Relaxed structures: amorphous In35Ga33Zn32 oxide

A learned potential made each cell by melting and quenching, and DFT then relaxed it at 0 K.

A cell of the glass, with its volume free (Ga15In15O59Zn14), relaxed in r2SCAN+rVV10:
103
Lattice="10.896 0 0 0 10.896 0 0 0 10.896" pbc="T T T"
Ga 3.448 1.863 0.043
In 6.87 2.498 0.038
Ga 9.949 4.5 0.316
O 10.15 6.432 0.346
O 9.914 0.423 0.37
O 2.302 7.787 0.443
Zn 5.802 9.337 0.461
O 0.751 3.835 0.632
Ga 3.81 6.745 0.654
Zn 8.549 7.542 0.708
O 6.584 4.52 1.025
O 5.059 2.233 1.085
O 5.363 7.537 1.158
O 7.698 9.203 1.207
In 0.663 1.377 1.26
O 3.476 5.177 1.475
O 7.262 1.05 1.605
O 2.593 2.293 1.645
Ga 8.661 10.736 1.56
O 1.884 10.422 1.839
Zn 4.876 4.041 2.024
Zn 1.135 8.578 2.008
O 9.275 4.405 2.091
Ga 5.547 0.791 2.248
In 1.849 4.309 2.349
O 5.106 9.882 2.325
O 10.207 8.25 2.442
O 7.887 6.646 2.453
Zn 9.944 6.34 2.587
Ga 7.543 4.828 2.803
In 6.43 8.077 2.883
O 9.787 10.808 3.02
O 0.416 2.293 3.127
O 0.549 5.466 3.512
O 2.301 8.075 3.488
Zn 2.62 1.866 3.568
O 5.913 4.215 3.636
In 3.272 9.922 3.602
O 4.494 1.122 3.735
Zn 10.203 3.84 3.794
Ga 9.494 9.09 3.992
O 2.996 3.709 4.106
O 7.595 9.307 4.214
Ga 10.78 0.858 4.337
O 8.47 4.717 4.512
O 7.367 1.881 4.711
O 5.724 7.168 4.66
O 1.786 0.533 4.778
In 5.396 2.574 4.939
In 1.15 7.092 4.893
O 10.111 7.832 5.235
Zn 7.94 0.193 5.27
O 10.025 2.309 5.32
O 4.253 9.496 5.415
O 9.805 10.464 5.437
Ga 8.206 3.287 5.633
In 6.15 5.67 5.95
In 6.222 8.831 5.875
In 2.651 4.132 6.092
O 1.288 5.617 6.33
O 1.608 8.615 6.405
O 3.978 2.417 6.523
O 6.492 3.71 6.457
O 6.726 10.612 6.731
In 2.388 1.063 6.824
Ga 3.267 9.051 6.905
In 10.578 9.138 6.939
Ga 10.478 2.146 7.104
O 9.247 3.934 7.088
O 4.291 5.11 7.074
O 6.903 7.285 7.239
O 0.474 0.419 7.407
O 1.307 2.934 7.371
Zn 10.62 5.408 7.445
O 3.523 10.628 7.902
O 4.048 7.837 8.008
Zn 5.218 3.178 8.134
O 10.327 7.218 8.127
Zn 7.693 0.14 8.323
O 9.151 1.642 8.357
Ga 3.571 6.11 8.433
Zn 8.492 7.701 8.451
O 9.105 9.648 8.464
Ga 8.726 3.491 8.851
Zn 5.834 7.794 8.885
Ga 4.934 0.062 9.034
O 6.177 1.451 9.083
O 6.846 4.072 9.16
O 10.412 4.44 9.24
O 1.989 5.697 9.212
In 10.644 0.107 9.385
O 3.633 3.043 9.502
In 1.524 3.587 9.515
O 6.105 9.599 9.476
O 0.956 9.311 9.653
O 4.766 6.157 9.912
In 0.683 7.242 9.883
O 7.491 6.979 9.987
O 1.413 1.451 10.142
Ga 6.484 5.48 10.351
O 3.983 0.065 10.663
O 8.809 3.085 10.678
Zn 2.406 9.829 10.825

A cell of the glass, with its volume free (Ga15In15O59Zn14), relaxed in r2SCAN+rVV10:
103
Lattice="10.8316 0 0 0 10.8316 0 0 0 10.8316" pbc="T T T"
O 4.446 5.073 0.014
O 4.784 7.814 0.226
O 6.484 2.114 0.478
O 3.009 0.089 0.659
O 8.422 3.953 0.675
Zn 1.865 1.698 0.782
Ga 8.544 2.092 0.803
O 10.71 2.148 0.791
In 6.207 4.155 0.776
In 3.214 6.634 0.873
In 4.837 1.014 1.139
In 6.596 7.969 1.183
Zn 9.392 9.68 1.178
O 3.436 2.66 1.412
Ga 2.099 9.411 1.48
Ga 0.282 6.205 1.589
O 0.394 9.975 1.709
O 6.697 5.976 1.84
O 8.593 0.589 1.867
O 1.288 4.604 1.972
O 1.607 7.425 1.97
O 8.019 8.82 2.31
Ga 0.176 3.169 2.403
Zn 8.442 4.954 2.473
Ga 3.222 4.027 2.626
O 5.318 3.743 2.761
O 3.369 9.04 2.84
O 5.743 0.488 2.938
Zn 10.711 0.47 2.922
O 3.679 5.892 2.883
O 9.85 6.261 2.896
O 1.208 1.809 3.144
O 9.342 3.213 3.094
Ga 7.759 0.414 3.581
In 5.736 5.558 3.766
In 2.588 7.412 4.095
Zn 7.756 8.129 4.105
In 4.829 9.857 4.15
O 9.511 0.072 4.315
In 5.339 2.329 4.281
O 7.655 5.098 4.35
O 5.806 7.592 4.321
O 2.959 3.472 4.364
O 7.312 1.865 4.678
Ga 10.253 6.22 4.694
O 7.023 9.93 4.818
Zn 2.203 1.723 4.864
In 8.608 3.412 5.136
O 0.75 7.445 5.09
O 4.242 0.847 5.295
O 10.383 4.543 5.434
O 8.898 7.325 5.474
O 3.638 8.798 5.541
O 1.391 0.19 5.732
O 5.144 3.924 5.68
Ga 10.424 0.351 5.885
O 3.314 6.185 5.851
Ga 3.319 4.295 6.069
In 5.081 7.508 6.367
O 10.053 2.073 6.495
Ga 7.722 9.931 6.579
O 2.044 2.937 6.748
Zn 10.517 8.12 6.722
Zn 2.391 9.719 6.682
O 9.547 9.896 6.916
Zn 5.137 0.708 7.024
Ga 0.286 3.76 6.984
Ga 7.917 6.868 7.005
O 7.901 3.551 7.232
O 6.871 8.439 7.164
O 6.318 5.995 7.268
O 7.013 0.507 7.546
In 5.893 3.863 7.647
O 0.915 5.453 7.56
Zn 8.53 1.778 7.703
In 2.465 6.682 7.91
O 1.263 8.53 7.857
O 3.849 4.749 8.049
O 3.633 10.553 7.993
O 9.388 6.931 8.097
In 2.688 1.57 8.287
O 4.929 2.107 8.426
O 4.251 7.707 8.384
O 10.335 3.632 8.781
O 0.935 0.458 8.992
Zn 8.497 3.966 9.396
Zn 0.292 5.308 9.415
In 5.684 6.475 9.392
Ga 0.765 9.504 9.439
Zn 6.554 1.049 9.536
O 6.677 4.614 9.528
O 8.581 1.693 9.709
Zn 10.677 1.901 9.666
Ga 3.17 4.285 9.738
O 2.147 2.799 9.834
Ga 9.161 7.5 9.835
In 4.039 9.457 9.784
O 2.124 5.851 10.015
O 7.37 7.521 10.14
O 9.906 9.153 10.155
O 2.146 8.73 10.47
O 5.676 10.458 10.522
O 10.2 6.278 10.809
